Relaxed point defects in Hf3Lu2Si4 (Pnma)

Each is one defect in a periodic cell, named by the atoms that it adds and removes. Nearby atoms may have rearranged, and its site needn't be the most stable one. Unless it was free, the lattice is the bulk crystal's, which may come from another functional.

One Lu vacancy (Hf24Lu15Si32), relaxed in r2SCAN:
71
Lattice="-6.9941 0 7.1538 0 0 14.3077 0 13.6199 28.6153" pbc="T T T"
Lu -0.087 1.312 4.849
Si -5.896 0.529 7.403
Hf -1.207 1.706 8.392
Hf -4.668 1.703 9.455
Si -2.35 0.549 10.528
Hf -2.37 3.379 10.745
Lu -0.095 5.525 11.988
Lu -3.555 1.305 13.057
Si -1.518 3.417 13.395
Hf -5.895 3.398 14.319
Si -5.879 0.547 14.553
Si -3.275 3.399 15.161
Hf -1.184 1.689 15.575
Hf -1.191 5.115 15.587
Hf -4.699 5.119 16.62
Hf -4.727 1.688 16.68
Si -6.772 3.408 17.049
Si -2.369 0.556 17.657
Si -2.391 6.267 17.657
Hf -2.408 3.4 17.876
Si -5.011 3.458 18.814
Lu -0.088 5.492 19.139
Lu -3.603 1.317 20.179
Lu -3.585 5.515 20.207
Si -1.508 3.412 20.518
Si -1.114 7.364 21.234
Hf -5.916 3.381 21.433
Si -5.889 6.26 21.69
Si -3.273 3.422 22.286
Hf -1.185 5.108 22.733
Lu -3.415 8.129 22.715
Hf -4.694 5.11 23.768
Si -1.995 10.216 24.098
Si -6.761 3.397 24.204
Si -2.403 6.254 24.806
Si -4.606 7.364 25.261
Si -0.233 10.226 25.863
Si -4.993 3.397 25.976
Hf -2.311 8.512 26.302
Lu -3.59 5.491 27.361
Hf -5.804 8.5 27.351
Si -3.74 10.201 27.787
Si -1.111 7.374 28.395
Hf -1.095 10.219 28.596
Si -5.895 6.253 28.838
Si -5.495 10.218 29.546
Lu -3.391 12.298 29.85
Lu -3.413 8.129 29.871
Lu -6.91 8.128 30.928
Si -1.987 10.202 31.257
Hf -4.597 10.217 32.195
Si -4.608 7.371 32.411
Si -4.503 13.004 32.385
Si -0.224 10.199 33.024
Hf -2.317 8.511 33.468
Hf -2.273 11.913 33.456
Hf -5.805 8.514 34.494
Hf -5.804 11.972 34.457
Si -3.737 10.234 34.928
Si -1.088 13.056 35.55
Hf -1.102 10.218 35.764
Si -5.492 10.226 36.684
Lu -3.411 12.316 37.026
Lu -6.902 8.129 38.082
Lu -6.908 12.29 38.1
Hf -4.601 10.215 39.344
Si -4.595 13.07 39.56
Hf -2.342 11.898 40.621
Hf -5.805 11.921 41.643
Si -1.115 13.056 42.707
Lu -6.897 12.324 45.263

One Hf vacancy (Hf23Lu16Si32), relaxed in r2SCAN:
71
Lattice="-6.9941 0 7.1538 0 0 14.3077 0 13.6199 28.6153" pbc="T T T"
Lu -0.085 1.306 4.863
Si -5.84 0.43 7.418
Hf -1.176 1.696 8.427
Hf -4.731 1.74 9.425
Si -2.404 0.573 10.505
Hf -2.379 3.405 10.738
Lu -0.07 1.353 12.026
Lu -0.07 5.457 12.026
Lu -3.574 1.317 13.068
Si -1.529 3.405 13.391
Hf -5.893 3.405 14.333
Si -5.884 0.55 14.54
Si -3.245 3.405 15.143
Hf -1.061 1.755 15.563
Hf -1.061 5.055 15.563
Hf -4.676 1.694 16.606
Hf -4.676 5.116 16.606
Si -6.749 3.405 17.053
Si -2.372 0.57 17.638
Si -2.372 6.24 17.638
Hf -2.389 3.405 17.882
Si -4.992 3.405 18.742
Lu -0.085 5.504 19.171
Lu -3.623 1.348 20.205
Lu -3.623 5.462 20.205
Si -1.517 3.405 20.538
Si -1.113 7.368 21.236
Si -5.84 6.38 21.726
Si -3.232 3.405 22.318
Hf -1.176 5.114 22.734
Lu -3.431 8.107 22.71
Hf -4.731 5.07 23.733
Si -2.013 10.215 24.099
Si -6.772 3.405 24.362
Si -2.404 6.237 24.813
Si -4.615 7.336 25.259
Si -0.259 10.215 25.854
Si -4.978 3.405 26.003
Hf -2.322 8.493 26.315
Hf -5.802 8.501 27.339
Lu -3.574 5.493 27.376
Si -3.736 10.215 27.777
Si -1.112 7.35 28.395
Hf -1.119 10.215 28.594
Si -5.884 6.26 28.847
Si -5.499 10.215 29.54
Lu -3.406 8.13 29.869
Lu -3.406 12.3 29.869
Lu -6.912 8.127 30.935
Si -2.006 10.215 31.258
Hf -4.606 10.215 32.194
Si -4.599 7.371 32.405
Si -4.599 13.058 32.405
Si -0.241 10.215 33.03
Hf -2.315 8.503 33.46
Hf -2.315 11.927 33.46
Hf -5.822 8.522 34.48
Hf -5.822 11.907 34.48
Si -3.742 10.215 34.933
Si -1.113 13.062 35.544
Hf -1.109 10.215 35.755
Si -5.503 10.215 36.697
Lu -3.431 12.323 37.018
Lu -6.923 8.14 38.097
Lu -6.923 12.29 38.097
Hf -4.608 10.215 39.35
Si -4.615 13.094 39.566
Hf -2.322 11.937 40.622
Hf -5.802 11.929 41.646
Si -1.112 13.08 42.702
Lu -6.912 12.303 45.243

One Si vacancy (Hf24Lu16Si31), relaxed in r2SCAN:
71
Lattice="-6.9941 0 7.1538 0 0 14.3077 0 13.6199 28.6153" pbc="T T T"
Lu -0.063 1.291 4.792
Hf -1.181 1.688 8.411
Hf -4.698 1.668 9.366
Si -2.395 0.554 10.491
Hf -2.392 3.393 10.703
Lu -0.107 1.33 11.995
Lu -0.077 5.513 11.979
Lu -3.58 1.309 13.026
Si -1.486 3.407 13.365
Hf -5.875 3.394 14.307
Si -5.865 0.542 14.529
Si -3.231 3.385 15.135
Hf -1.123 1.659 15.533
Hf -1.188 5.126 15.578
Hf -4.683 1.704 16.623
Hf -4.663 5.102 16.599
Si -6.751 3.405 17.047
Si -2.387 0.565 17.642
Si -2.387 6.26 17.663
Hf -2.38 3.397 17.868
Si -4.99 3.409 18.819
Lu -0.081 5.488 19.133
Lu -3.572 1.325 20.208
Lu -3.567 5.507 20.203
Si -1.483 3.389 20.51
Si -1.12 7.356 21.235
Hf -5.884 3.479 21.463
Si -5.878 6.275 21.691
Si -3.259 3.395 22.284
Hf -1.188 5.097 22.72
Lu -3.417 8.136 22.716
Hf -4.677 5.116 23.769
Si -1.981 10.194 24.122
Si -6.749 3.393 24.166
Si -2.38 6.253 24.809
Si -4.594 7.37 25.264
Si -4.994 3.381 25.935
Si -0.227 10.262 25.907
Hf -2.296 8.511 26.31
Lu -3.583 5.484 27.349
Hf -5.817 8.501 27.346
Si -3.743 10.199 27.795
Si -1.105 7.377 28.4
Hf -1.105 10.236 28.626
Si -5.886 6.242 28.834
Si -5.506 10.21 29.553
Lu -3.416 8.123 29.885
Lu -3.457 12.301 29.888
Lu -6.909 8.122 30.943
Si -2.016 10.217 31.266
Hf -4.614 10.239 32.222
Si -4.618 7.358 32.427
Si -4.629 13.073 32.468
Si -0.25 10.21 33.029
Hf -2.332 8.519 33.47
Hf -2.315 11.934 33.468
Hf -5.818 8.53 34.502
Hf -5.829 12.002 34.606
Si -3.75 10.236 34.94
Si -1.067 13.056 35.536
Hf -1.104 10.21 35.763
Si -5.493 10.231 36.72
Lu -3.318 12.257 37.053
Lu -6.909 8.134 38.096
Lu -6.948 12.309 38.089
Hf -4.601 10.196 39.36
Si -4.629 13.067 39.529
Hf -2.358 11.91 40.608
Hf -5.799 11.911 41.629
Si -1.193 13.062 42.673
Lu -6.906 12.307 45.251
